Relaxed structures: Fm-3m MgS(100) on R-3m AgScO2(01-12)

8 cells of MgS(100) on 5 of AgScO2(01-12), with [011] along [20-2-1]; the film is strained by −1.4% and −2.4% in the plane and +1.4% along its normal. The learned potential PET-MAD placed the film on the substrate, for up to three pairs of terminations. DFT then relaxed up to 6 Å on each side of the interface, with the rest of the substrate held and the rest of the film rigid, and the same atoms of each slab alone.

The interface (35 Ag, 56 Mg, 70 O, 56 S and 35 Sc atoms), relaxed in r2SCAN+rVV10:
252
Lattice="3.1994 6.4604 0 -12.7975 6.4604 0 0 0 50.4" pbc="T T F"
O -6.4 3.623 7.643
O -3.201 3.623 7.643
O -0.001 3.623 7.643
O -9.599 10.083 7.643
O -6.4 10.083 7.643
Ag -3.2 1.649 8.222
Ag -0.001 1.649 8.222
Sc -7.997 4.682 8.232
Sc -4.798 4.682 8.232
Sc -1.598 4.682 8.232
Sc 1.601 4.682 8.232
Ag -9.599 8.11 8.222
Ag -6.4 8.11 8.222
Ag -3.2 8.11 8.222
Sc -7.997 11.142 8.232
O -9.598 6.079 8.668
O -6.399 6.079 8.668
O -3.199 6.079 8.668
O 0 6.079 8.668
O -9.598 12.54 8.668
O -7.998 4.469 10.246
O -4.799 4.469 10.246
O -1.599 4.469 10.246
O 1.6 4.469 10.246
O -7.998 10.929 10.246
Ag -4.798 2.486 10.828
Ag -1.599 2.486 10.828
Sc -9.598 5.757 10.752
Sc -6.399 5.757 10.752
Sc -3.2 5.757 10.752
Sc 0 5.757 10.752
Ag -11.197 8.947 10.828
Ag -7.998 8.947 10.828
Ag -4.798 8.947 10.828
Sc -9.598 12.217 10.752
O -11.197 6.96 11.363
O -7.997 6.96 11.363
O -4.798 6.96 11.363
O -1.599 6.96 11.363
O 1.601 6.96 11.363
O -9.598 5.272 12.822
O -6.399 5.272 12.822
O -3.199 5.272 12.822
O 0 5.272 12.822
O -9.598 11.732 12.822
Ag -6.399 3.292 13.413
Ag -3.199 3.292 13.413
Ag 0 3.292 13.413
Sc -11.198 6.522 13.413
Sc -7.999 6.522 13.413
Sc -4.799 6.522 13.413
Sc -1.6 6.522 13.413
Sc 1.6 6.522 13.413
Ag -9.598 9.752 13.413
Ag -6.399 9.752 13.413
O 0 1.311 14.004
O -9.598 7.772 14.004
O -6.399 7.772 14.004
O -3.199 7.772 14.004
O 0 7.772 14.004
O -11.198 6.064 15.477
O -7.999 6.064 15.477
O -4.799 6.064 15.477
O -1.6 6.064 15.477
O 1.6 6.064 15.477
Sc 0 0.854 16.068
Ag -7.999 4.084 16.068
Ag -4.799 4.084 16.068
Ag -1.6 4.084 16.068
Ag 1.6 4.084 16.068
Sc -9.598 7.314 16.068
Sc -6.399 7.314 16.068
Sc -3.199 7.314 16.068
Sc 0 7.314 16.068
Ag -7.999 10.544 16.068
O -1.6 2.103 16.659
O -11.198 8.564 16.659
O -7.999 8.564 16.659
O -4.799 8.564 16.659
O -1.6 8.564 16.659
O 0 0.396 18.132
O -9.598 6.856 18.132
O -6.399 6.856 18.132
O -3.199 6.856 18.132
O 0 6.856 18.132
Sc -1.6 1.646 18.723
Ag -9.598 4.876 18.723
Ag -6.399 4.876 18.723
Ag -3.199 4.876 18.723
Ag 0 4.876 18.723
Sc -11.198 8.106 18.723
Sc -7.999 8.106 18.723
Sc -4.799 8.106 18.723
Sc -1.6 8.106 18.723
Ag -9.598 11.336 18.723
O -3.199 2.896 19.314
O 0 2.896 19.314
O -9.598 9.356 19.314
O -6.399 9.356 19.314
O -3.199 9.356 19.314
O -11.192 7.617 20.747
O -1.609 1.183 20.754
O -1.638 7.647 20.79
O -7.961 7.66 20.774
O -4.793 7.681 20.811
Sc -0.007 2.419 21.326
Ag 1.603 5.653 21.267
Ag -7.999 12.102 21.336
Sc -3.225 2.425 21.366
Ag -1.643 5.644 21.373
Ag -7.968 5.699 21.386
Ag -4.777 5.683 21.411
Sc -9.591 8.808 21.368
Sc -6.385 8.923 21.394
Sc -3.192 8.876 21.457
O 1.645 3.665 21.821
O -1.625 3.627 21.902
O -4.801 3.687 22.008
O -8.036 10.137 21.977
O -4.785 10.202 22.023
O 0.115 1.989 23.346
O -3.24 1.976 23.387
O -9.621 8.43 23.441
O -6.387 8.578 23.421
O -3.253 8.54 23.588
Ag -12.788 6.456 23.734
Sc 1.583 3.413 23.817
Ag -0.037 6.44 23.792
Sc -1.543 3.15 23.934
Ag -6.336 6.563 23.851
Sc -8.082 9.742 23.977
Sc -4.797 9.939 24.035
Sc -4.727 3.305 24.079
O -0.046 4.459 24.125
Ag -9.787 6.412 24.142
Ag -3.092 6.426 24.15
O -9.701 11.042 24.547
O -6.217 4.635 24.587
O -3.01 4.286 24.739
O -6.55 10.803 24.788
S -1.46 1.537 26.402
Mg -5.561 5.341 26.53
Mg -10.148 11.743 26.485
Mg -2.398 3.978 26.772
S -6.233 7.865 26.767
S -4.748 2.906 26.851
S -11.067 6.342 26.915
S -9.391 9.352 26.882
Mg -6.96 10.429 26.85
S 0.214 4.658 27.033
S -3.105 6.328 26.973
Mg -0.586 7.03 27.083
Mg 0.869 2.22 27.198
S -7.821 4.614 27.153
Mg -8.609 7.018 27.192
Mg -3.9 8.64 27.284
S -2.242 3.804 29.514
S 0.946 2.212 29.649
Mg -4.646 3.07 29.6
Mg 0.173 4.662 29.568
S -5.442 5.45 29.624
S 2.556 5.481 29.576
Mg -11.064 6.223 29.578
Mg -3.068 6.216 29.597
S -0.64 7.097 29.598
Mg -6.249 7.847 29.583
Mg -9.429 9.53 29.566
S -7.044 10.277 29.572
Mg -1.449 1.405 29.696
Mg -7.83 4.643 29.671
S -8.656 7.077 29.663
S -3.845 8.659 29.712
S -1.446 1.412 32.245
Mg 0.953 2.219 32.245
S -4.646 3.027 32.245
Mg -2.246 3.834 32.245
S -7.845 4.642 32.245
S 0.153 4.642 32.245
Mg -5.446 5.45 32.245
Mg 2.553 5.45 32.245
S -11.045 6.257 32.245
S -3.046 6.257 32.245
Mg -8.645 7.065 32.245
Mg -0.647 7.065 32.245
S -6.245 7.872 32.245
Mg -3.846 8.68 32.245
S -9.445 9.487 32.245
Mg -7.045 10.295 32.245
Mg -1.446 1.412 34.87
S 0.953 2.219 34.87
Mg -4.646 3.027 34.87
S -2.246 3.834 34.87
Mg -7.845 4.642 34.87
Mg 0.153 4.642 34.87
S -5.446 5.45 34.87
S 2.553 5.45 34.87
Mg -11.045 6.257 34.87
Mg -3.046 6.257 34.87
S -8.645 7.065 34.87
S -0.647 7.065 34.87
Mg -6.245 7.872 34.87
S -3.846 8.68 34.87
Mg -9.445 9.487 34.87
S -7.045 10.295 34.87
S -1.446 1.412 37.496
Mg 0.953 2.219 37.496
S -4.646 3.027 37.496
Mg -2.246 3.834 37.496
S -7.845 4.642 37.496
S 0.153 4.642 37.496
Mg -5.446 5.45 37.496
Mg 2.553 5.45 37.496
S -11.045 6.257 37.496
S -3.046 6.257 37.496
Mg -8.645 7.065 37.496
Mg -0.647 7.065 37.496
S -6.245 7.872 37.496
Mg -3.846 8.68 37.496
S -9.445 9.487 37.496
Mg -7.045 10.295 37.496
S 0.952 2.218 40.087
S -2.247 3.833 40.087
S -5.446 5.449 40.087
S 2.552 5.448 40.087
S -8.646 7.064 40.087
S -0.647 7.064 40.087
S -3.847 8.679 40.087
S -7.046 10.294 40.087
Mg -1.447 1.412 40.175
Mg -4.647 3.027 40.175
Mg -7.846 4.642 40.175
Mg 0.152 4.642 40.175
Mg -11.045 6.257 40.175
Mg -3.047 6.257 40.175
Mg -6.246 7.872 40.175
Mg -9.446 9.487 40.175
Mg 0.951 2.221 42.617
Mg -2.248 3.836 42.617
Mg -5.448 5.451 42.617
Mg 2.551 5.451 42.617
Mg -8.647 7.066 42.617
Mg -0.649 7.066 42.617
Mg -3.848 8.681 42.617
Mg -7.048 10.296 42.617
S -1.447 1.411 42.81
S -4.647 3.026 42.81
S -7.846 4.641 42.81
S 0.152 4.641 42.81
S -11.046 6.256 42.81
S -3.047 6.256 42.81
S -6.246 7.871 42.81
S -9.446 9.486 42.81

The strained slab of Fm-3m MgS(100) alone (56 Mg and 56 S atoms), relaxed in r2SCAN+rVV10:
112
Lattice="3.1994 6.4604 0 -12.7975 6.4604 0 0 0 30.24" pbc="T T F"
S -1.449 1.433 7.164
S -4.648 3.048 7.164
S -7.848 4.663 7.164
S 0.151 4.663 7.164
S -11.047 6.279 7.164
S -3.049 6.279 7.164
S -6.248 7.894 7.164
S -9.448 9.509 7.164
Mg 0.95 2.241 7.362
Mg -2.249 3.856 7.362
Mg -5.448 5.471 7.362
Mg 2.55 5.472 7.362
Mg -8.648 7.087 7.362
Mg -0.649 7.086 7.362
Mg -3.849 8.702 7.362
Mg -7.048 10.317 7.362
Mg -1.448 1.434 9.82
Mg -4.647 3.049 9.819
Mg -7.847 4.664 9.82
Mg 0.152 4.664 9.82
Mg -11.046 6.279 9.82
Mg -3.048 6.279 9.82
Mg -6.247 7.894 9.82
Mg -9.446 9.509 9.82
S 0.952 2.241 9.887
S -2.248 3.856 9.887
S -5.447 5.471 9.887
S 2.551 5.471 9.887
S -8.647 7.086 9.887
S -0.648 7.087 9.887
S -3.848 8.701 9.887
S -7.047 10.317 9.887
S -1.446 1.435 12.495
Mg 0.953 2.242 12.495
S -4.646 3.05 12.495
Mg -2.246 3.857 12.495
S -7.845 4.665 12.495
S 0.153 4.665 12.495
Mg -5.446 5.472 12.495
Mg 2.553 5.472 12.495
S -11.044 6.28 12.495
S -3.046 6.28 12.495
Mg -8.645 7.087 12.495
Mg -0.646 7.087 12.495
S -6.245 7.895 12.495
Mg -3.846 8.703 12.495
S -9.445 9.51 12.495
Mg -7.045 10.318 12.495
Mg -1.446 1.435 15.121
S 0.953 2.242 15.121
Mg -4.646 3.05 15.121
S -2.246 3.857 15.121
Mg -7.845 4.665 15.121
Mg 0.153 4.665 15.121
S -5.446 5.472 15.121
S 2.553 5.472 15.121
Mg -11.044 6.28 15.121
Mg -3.046 6.28 15.121
S -8.645 7.087 15.121
S -0.646 7.087 15.121
Mg -6.245 7.895 15.121
S -3.846 8.703 15.121
Mg -9.445 9.51 15.121
S -7.045 10.318 15.121
S -1.446 1.435 17.746
Mg 0.953 2.242 17.746
S -4.646 3.05 17.746
Mg -2.246 3.857 17.746
S -7.845 4.665 17.746
S 0.153 4.665 17.746
Mg -5.446 5.472 17.746
Mg 2.553 5.472 17.746
S -11.044 6.28 17.746
S -3.046 6.28 17.746
Mg -8.645 7.087 17.746
Mg -0.646 7.087 17.746
S -6.245 7.895 17.746
Mg -3.846 8.703 17.746
S -9.445 9.51 17.746
Mg -7.045 10.318 17.746
S 0.953 2.241 20.338
S -2.247 3.856 20.338
S -5.446 5.471 20.338
S 2.552 5.471 20.338
S -8.646 7.086 20.338
S -0.647 7.086 20.338
S -3.846 8.701 20.338
S -7.046 10.316 20.338
Mg -1.447 1.435 20.425
Mg -4.646 3.05 20.425
Mg -7.846 4.665 20.425
Mg 0.153 4.665 20.425
Mg -11.045 6.28 20.425
Mg -3.047 6.28 20.425
Mg -6.246 7.895 20.425
Mg -9.446 9.51 20.425
Mg 0.951 2.243 22.868
Mg -2.248 3.858 22.868
Mg -5.448 5.474 22.868
Mg 2.551 5.474 22.868
Mg -8.647 7.089 22.868
Mg -0.649 7.089 22.868
Mg -3.848 8.704 22.868
Mg -7.048 10.319 22.868
S -1.447 1.433 23.06
S -4.647 3.049 23.06
S -7.846 4.664 23.06
S 0.153 4.664 23.06
S -11.045 6.279 23.06
S -3.047 6.279 23.06
S -6.246 7.894 23.06
S -9.446 9.509 23.06
